Relaxed surfaces of MnSeO5 (C2/c)

Miller indices refer to the conventional cell with roughly a = 6.9 Å, b = 8.5 Å, c = 7.0 Å, beta = 114.1°. A slab's termination, or an adsorbate's site, needn't be the most stable one. Unless it was free, the lattice is the bulk crystal's, which may come from another functional.

A (110) slab (6 Mn, 30 O and 6 Se atoms), relaxed in r2SCAN+U:
42
Lattice="5.274 0 0 -1.6738 6.6135 0 0 0 29.8971" pbc="T T F"
O 1.013 5.306 6.601
Se 0.67 5.685 8.099
O -0.784 6.535 8.186
O 3.482 0.174 8.724
O 0.587 4.384 9.134
O -0.107 1.968 9.489
Mn 5.068 0.068 9.74
Mn 4.335 3.469 9.912
O 3.344 4.929 9.977
O 2.668 2.499 10.368
O 1.363 0.16 10.905
O 4.006 0.323 11.36
Se 2.583 1.189 11.376
O -0.155 3.437 11.848
O 2.306 1.677 12.897
Se -0.487 3.887 13.368
O 3.349 4.737 13.369
O 0.69 4.982 13.837
O -0.528 2.6 14.381
O 3.998 0.139 14.711
Mn 3.087 1.63 14.949
Mn 2.25 4.937 14.949
O 2.176 3.122 15.186
O 1.429 0.661 15.516
O 3.81 4.892 16.06
O 1.151 5.137 16.528
Se -0.287 5.987 16.529
O 3.869 1.584 17
O -0.619 6.437 18.049
Se 3.591 2.071 18.521
O 2.168 2.938 18.537
O -0.462 3.101 18.992
O 3.506 0.762 19.53
O 1.156 4.945 19.92
Mn 0.165 6.405 19.985
Mn 1.106 3.193 20.157
O 1.008 1.292 20.408
O -1.361 5.491 20.764
O 2.692 3.086 21.173
O 0.011 3.339 21.711
Se 3.831 4.189 21.798
O 3.488 4.568 23.296

A (11-1) slab (6 Mn, 30 O and 6 Se atoms, net moment 2 μB), relaxed in r2SCAN+U with the first 16 atoms held:
42
Lattice="5.274 0 0 2.2503 6.8961 0 0 0 28.0148" pbc="T T F"
O 3.937 3.204 11.64
O 1.438 4.161 11.757
O 5.046 0.89 12.135
O 3.744 5.667 12.22
O 2.371 1.316 12.286
Se 1.17 0.292 12.785
Mn 3.924 2.161 13.095
Se 1.405 4.031 13.405
O 5.478 3.007 13.903
O 6.354 5.552 13.97
O 2.802 3.433 14.055
O 1.136 0.162 14.432
O 3.911 1.118 14.55
Mn 7.011 6.69 15.404
O 2.587 5.366 16.257
O 5.362 6.322 16.375
O 2.347 1.983 7.101
O 4.93 3.771 7.316
O 3.319 5.907 7.635
O 5.956 6.231 7.798
Se 4.739 5.121 8.124
Mn 5.219 0.032 8.721
Se 2.59 1.949 8.667
O 4.128 1.517 9.209
O 2.388 3.487 9.325
O 1.468 0.97 9.465
O 4.667 4.955 9.793
O 2.11 5.93 10.081
Mn 3.099 4.488 10.77
O 5.466 0.906 16.79
O 3.514 2.831 16.778
O 6.122 3.515 16.906
Se 4.997 2.415 17.277
Mn 2.506 4.404 17.731
Se 5.302 6.217 18.034
O 4.213 5.13 18.546
O 2.482 0.797 18.645
O 6.735 5.896 18.742
O 4.935 2.22 18.979
O 2.417 3.375 19.349
Mn 3.289 2.012 19.749
O 3.353 1.721 21.268

A (22-1) slab (10 Mn, 50 O and 10 Se atoms), relaxed in r2SCAN+U with the first 29 atoms held:
70
Lattice="5.274 0 0 0.5765 12.5139 0 0 0 28.5873" pbc="T T F"
Mn 2.25 6.409 11.749
O 2.07 9.991 12.229
O 4.736 4.058 12.254
O 2.237 4.903 12.717
Se 5.005 8.032 12.727
O 3.804 6.897 12.813
O 5.622 11.991 12.932
Mn 3.087 3.357 13.021
O 1.129 7.237 13.111
O 2.947 12.331 13.23
O 3.937 1.811 13.326
Se 1.746 11.196 13.316
O 1.438 2.657 13.788
O 4.681 9.238 13.814
Mn 3.924 0.305 14.294
O 3.744 3.886 14.774
O 1.712 10.467 14.799
Se 1.405 1.928 15.272
O 4.488 11.313 15.261
O 0.204 0.793 15.357
O 2.022 5.887 15.477
Mn 5.337 9.767 15.566
O 2.802 1.133 15.655
O 4.621 6.227 15.775
Se 3.42 5.092 15.86
O 0.913 8.221 15.871
O 3.689 9.067 16.333
O 1.08 3.133 16.358
Mn 0.9 6.715 16.838
O 3.163 10.361 6.552
Se 2.948 11.092 7.937
O 1.528 12.02 7.902
O 4.17 12.221 8.224
O 2.334 2.328 8.671
O 2.849 10.063 9.246
Mn 5.686 12.453 9.337
O 5.048 3.731 9.549
Se 2.515 1.686 10.11
O 5.607 10.916 10.069
O 1.356 0.482 10.415
O 3.375 5.627 10.433
Mn 1.394 9.466 10.393
O 4.024 1.004 10.462
O 2.27 7.936 10.621
Se 4.79 4.759 10.731
O 0.674 5.99 10.76
O 5.007 8.732 11.234
O 2.356 2.853 11.3
O 0.771 10.38 17.306
O 3.407 4.412 17.354
Se 3.652 8.309 17.79
O 0.881 5.287 17.891
O 2.461 7.185 17.906
O 4.293 12.32 18.103
Mn 1.725 3.734 18.208
O 5.069 7.601 18.235
O 1.108 0.196 18.396
Se 5.747 11.611 18.366
O 2.695 2.25 18.697
O 3.252 9.429 18.976
O 0.205 3.228 19.354
Mn 2.669 0.766 19.551
O 5.683 10.761 19.842
O 4.285 1.018 20.473
Mn 4.046 10.199 20.458
O 3.14 11.584 20.518
Se 0.117 2.292 20.715
O 1.557 1.416 20.921
O 4.118 9.399 21.78
O 5.052 3.09 22.042

A (201) slab (10 Mn, 50 O and 10 Se atoms, net moment 3.6 μB), relaxed in r2SCAN+U with the first 26 atoms held:
70
Lattice="8.3587 0 0 4.1794 8.6338 0 0 0 25.8123" pbc="T T F"
Se 2.651 4.81 10.773
O 7.814 4.81 10.773
O 4.745 1.93 10.915
O 1.748 3.447 11.018
Mn 8.359 6.413 11.355
O 2.431 0.745 11.691
O 7.793 2.262 11.794
Se 5.707 8.016 11.936
O 8.903 8.016 11.936
O 3.614 5.137 12.079
O 6.611 6.653 12.182
Mn 4.179 0.985 12.518
O 5.927 3.951 12.855
O 8.924 5.468 12.958
O 3.635 2.589 13.1
Se 6.831 2.589 13.1
O 4.745 8.343 13.242
O 5.927 1.226 13.345
Mn 4.179 4.192 13.682
O 10.79 7.158 14.018
O 3.614 0.041 14.121
O 4.724 5.795 14.263
Se 9.887 5.795 14.263
O 7.793 2.916 14.406
O 2.431 4.432 14.509
Mn 4.179 7.398 14.845
O 1.897 2.409 6.621
O 4.043 5.011 6.66
Se 8.726 2.698 7.107
O 7.962 6.931 7.123
O 7.971 1.197 7.529
Mn 4.263 5.611 8.068
O 5.982 8.455 8.184
O 4.691 1.435 8.26
O 3.626 7.134 8.258
Se 6.992 7.148 8.356
O 8.861 3.782 8.471
O 5.984 5.764 8.582
Mn 8.428 0.157 9.036
O 6.593 2.956 9.39
Se 5.633 1.578 9.531
O 3.646 4.543 9.459
O 6.675 0.29 9.807
O 9.038 1.585 9.79
O 7.766 7.401 9.813
Mn 8.314 3.218 10.167
O 10.111 6.163 10.485
O 4.747 7.69 10.633
O 1.687 1.747 15.239
O 4.819 3.292 15.254
Se 2.613 0.403 15.394
O 7.781 0.314 15.57
O 8.932 6.098 15.552
O 5.924 7.659 15.689
Mn 8.196 1.989 15.96
O 3.549 6.359 16.344
O 3.602 0.654 16.696
Se 5.582 3.557 16.725
O 6.605 4.861 16.738
O 6.484 2.11 16.793
O 8.82 3.297 16.94
Mn 8.512 5.053 17.334
Mn 9.099 8.101 17.411
O 4.55 3.58 17.943
O 10.322 5.156 18.048
Se 3.195 6.295 18.008
O 8.124 6.774 17.965
O 10.7 7.787 18.246
O 0.859 0.667 18.288
O 1.456 1.281 19.133

A (110) slab (6 Mn, 30 O and 6 Se atoms), relaxed in r2SCAN+rVV10+U:
42
Lattice="5.2376 0 0 -1.6412 6.5933 0 0 0 29.7623" pbc="T T F"
O 1.14 5.287 6.767
Se 0.774 5.606 8.273
O -0.683 6.448 8.378
O 3.519 0.113 8.956
O 0.686 4.269 9.257
O -0.025 1.871 9.638
Mn 5.123 0.016 9.939
Mn 4.378 3.371 10.026
O 3.429 4.851 10.174
O 2.695 2.413 10.515
O 1.435 0.084 11.158
Se 2.657 1.133 11.55
O 4.08 0.288 11.584
O -0.092 3.256 11.929
O 2.36 1.774 13.049
O 3.296 4.671 13.283
Se -0.504 3.845 13.383
O 0.627 4.988 13.81
O -0.56 2.585 14.456
O 3.928 0.128 14.591
Mn 3.04 1.65 14.881
Mn 2.22 4.947 14.881
O 2.152 3.173 15.171
O 1.403 0.716 15.306
O 3.812 4.906 15.952
Se -0.295 6.048 16.379
O 1.143 5.223 16.479
O 3.72 1.526 16.713
O 0.935 0.044 17.834
Se 3.424 2.167 18.213
O 2 3.012 18.178
O -0.592 3.217 18.604
O 3.386 0.887 19.247
O 1.011 5.043 19.588
Mn 0.061 6.523 19.737
Mn 0.957 3.285 19.823
O 0.868 1.43 20.124
O 3.753 5.625 20.506
O 2.561 3.188 20.806
O -0.116 3.445 21.384
Se 3.665 4.288 21.489
O 3.299 4.607 22.996

A (100) slab (8 Mn, 40 O and 8 Se atoms), relaxed in r2SCAN+rVV10+U:
56
Lattice="6.7945 0 0 0 8.3238 0 0 0 25.2305" pbc="T T F"
O 1.19 3.616 6.958
O 4.58 4.713 6.958
O 3.141 1.823 7.562
O 6.538 6.499 7.562
O 5.298 0.467 7.83
O 1.903 7.852 7.833
Se 1.807 2.702 8.095
Se 5.202 5.621 8.097
Mn 3.669 0.135 8.292
Mn 0.273 8.186 8.29
O 0.689 1.652 8.797
O 4.092 6.672 8.808
O 2.527 3.578 9.341
O 5.923 4.74 9.338
O 3.132 0.504 10.075
O 6.535 7.822 10.074
O 5.01 2.403 10.402
O 1.614 5.919 10.401
O 0.44 3.601 11.141
Mn 2.135 4.153 11.085
Mn 5.532 4.169 11.084
O 3.838 4.722 11.14
Se 3.843 1.532 11.184
Se 0.448 6.791 11.183
O 2.627 2.426 11.847
O 6.023 5.899 11.842
O 4.62 0.597 12.296
O 1.223 7.725 12.296
O 5.174 3.565 12.934
O 1.776 4.761 12.934
O 0.372 1.736 13.384
O 3.77 6.586 13.389
Se 5.95 2.63 14.047
Se 2.551 5.695 14.048
Mn 0.864 0.009 14.145
O 2.559 0.56 14.09
O 5.956 7.764 14.09
Mn 4.261 8.316 14.146
O 4.784 1.759 14.829
O 1.385 6.567 14.83
O 6.662 3.658 15.155
O 3.259 4.664 15.157
O 0.472 0.584 15.89
O 3.871 7.746 15.893
O 2.31 2.51 16.434
O 5.702 5.814 16.423
Mn 6.124 4.027 16.939
Mn 2.726 4.299 16.94
Se 1.193 1.46 17.135
Se 4.592 6.864 17.133
O 4.495 3.695 17.4
O 1.096 4.633 17.397
O 6.652 2.339 17.669
O 3.256 5.986 17.668
O 1.809 0.546 18.273
O 5.214 7.773 18.273

A (110) slab (10 Mn, 50 O and 10 Se atoms, net moment 0.3 μB), relaxed in r2SCAN+rVV10+U with the first 26 atoms held:
70
Lattice="5.2376 0 0 -1.6412 6.5933 0 0 0 39.3176" pbc="T T F"
O 2.185 3.188 15.202
O 1.388 0.707 15.288
O 3.767 4.971 16.044
Se -0.286 6.074 16.394
O 1.118 5.204 16.464
O 3.686 1.45 16.695
O 1.017 0.204 17.845
Se 3.348 2.174 18.145
O 1.945 3.043 18.076
O -0.705 3.276 18.496
O 3.316 0.947 19.252
O 0.877 5.059 19.338
Mn 1.663 0.004 19.659
Mn 0.843 3.3 19.659
O 0.809 1.541 19.98
O 3.608 5.654 20.066
O 2.391 3.325 20.822
O -0.259 3.558 21.241
Se 3.575 4.427 21.172
O 0.668 6.397 21.473
O 3.237 5.15 22.622
Se 1.972 0.527 22.923
O 0.568 1.397 22.854
O 3.156 1.629 23.274
O 0.298 5.893 24.03
O -0.5 3.413 24.115
O 1.128 5.279 6.774
Se 0.764 5.608 8.279
O -0.693 6.451 8.381
O 3.509 0.118 8.955
O 0.678 4.278 9.273
O -0.04 1.875 9.633
Mn 5.112 0.027 9.941
Mn 4.364 3.377 10.022
O 3.421 4.861 10.184
O 2.679 2.42 10.506
O 1.418 0.097 11.169
Se 2.644 1.146 11.546
O 4.064 0.297 11.584
O -0.113 3.226 11.935
O 2.359 1.804 13.044
O 3.318 4.68 13.307
Se -0.496 3.829 13.39
O 0.644 4.968 13.799
O -0.555 2.586 14.483
O 3.913 0.117 14.565
Mn 3.037 1.646 14.862
Mn 2.22 4.95 14.881
Mn 4.703 1.651 24.436
Mn 3.886 4.954 24.455
O 2.241 4.015 24.835
O 3.011 6.483 24.753
O 1.042 1.633 25.519
Se 2.181 2.771 25.928
O 3.605 1.92 26.011
O -0.673 4.797 26.274
O 1.799 3.375 27.383
O 2.859 6.304 27.733
Se -0.959 5.455 27.771
O 0.268 6.503 28.148
O -0.993 4.181 28.812
O 3.503 1.74 29.134
Mn 2.559 3.224 29.296
Mn 1.811 6.574 29.377
O 1.726 4.726 29.685
O 1.008 2.322 30.044
O 3.415 6.483 30.362
O 2.378 0.149 30.937
Se 0.922 0.992 31.038
O 0.558 1.322 32.543
